Relaxed crystal structures

Sc2Ni2Cd3 (Cmmm), relaxed in r2SCAN:
{"group": "Cmmm", "cell": {"a": 3.722, "b": 20.486, "c": 3.357}, "sites": [["Sc", "4i", 0, 0.1765, 0], ["Ni", "4j", 0, 0.287, 0.5], ["Cd", "2a", 0, 0, 0], ["Cd", "4j", 0, 0.4175, 0.5]]}

Dy2Ni2Cd3 (Cmmm), relaxed in r2SCAN:
{"group": "Cmmm", "cell": {"a": 3.853, "b": 20.351, "c": 3.631}, "sites": [["Dy", "4i", 0, 0.1727, 0], ["Ni", "4j", 0, 0.2862, 0.5], ["Cd", "2a", 0, 0, 0], ["Cd", "4j", 0, 0.4222, 0.5]]}

Tb2Mg3Ni2 (Cmmm), relaxed in r2SCAN:
{"group": "Cmmm", "cell": {"a": 3.93, "b": 21.262, "c": 3.592}, "sites": [["Tb", "4i", 0, 0.1774, 0], ["Mg", "2a", 0, 0, 0], ["Mg", "4j", 0, 0.4198, 0.5], ["Ni", "4j", 0, 0.2862, 0.5]]}

Li3La2Ni2 (Cmmm), relaxed in r2SCAN:
{"group": "Cmmm", "cell": {"a": 3.961, "b": 21.943, "c": 3.787}, "sites": [["Li", "2a", 0, 0, 0], ["Li", "4j", 0, 0.4303, 0.5], ["La", "4i", 0, 0.1737, 0], ["Ni", "4j", 0, 0.2829, 0.5]]}

Sc2Mg3Ni2 (Cmmm), relaxed in r2SCAN:
{"group": "Cmmm", "cell": {"a": 3.717, "b": 21.219, "c": 3.392}, "sites": [["Sc", "4i", 0, 0.1809, 0], ["Mg", "2a", 0, 0, 0], ["Mg", "4j", 0, 0.4146, 0.5], ["Ni", "4j", 0, 0.2869, 0.5]]}

La2Ni2Cd3 (Cmmm), relaxed in r2SCAN:
{"group": "Cmmm", "cell": {"a": 4.045, "b": 20.751, "c": 3.778}, "sites": [["La", "4i", 0, 0.1726, 0], ["Ni", "4j", 0, 0.2907, 0.5], ["Cd", "2a", 0, 0, 0], ["Cd", "4j", 0, 0.4265, 0.5]]}
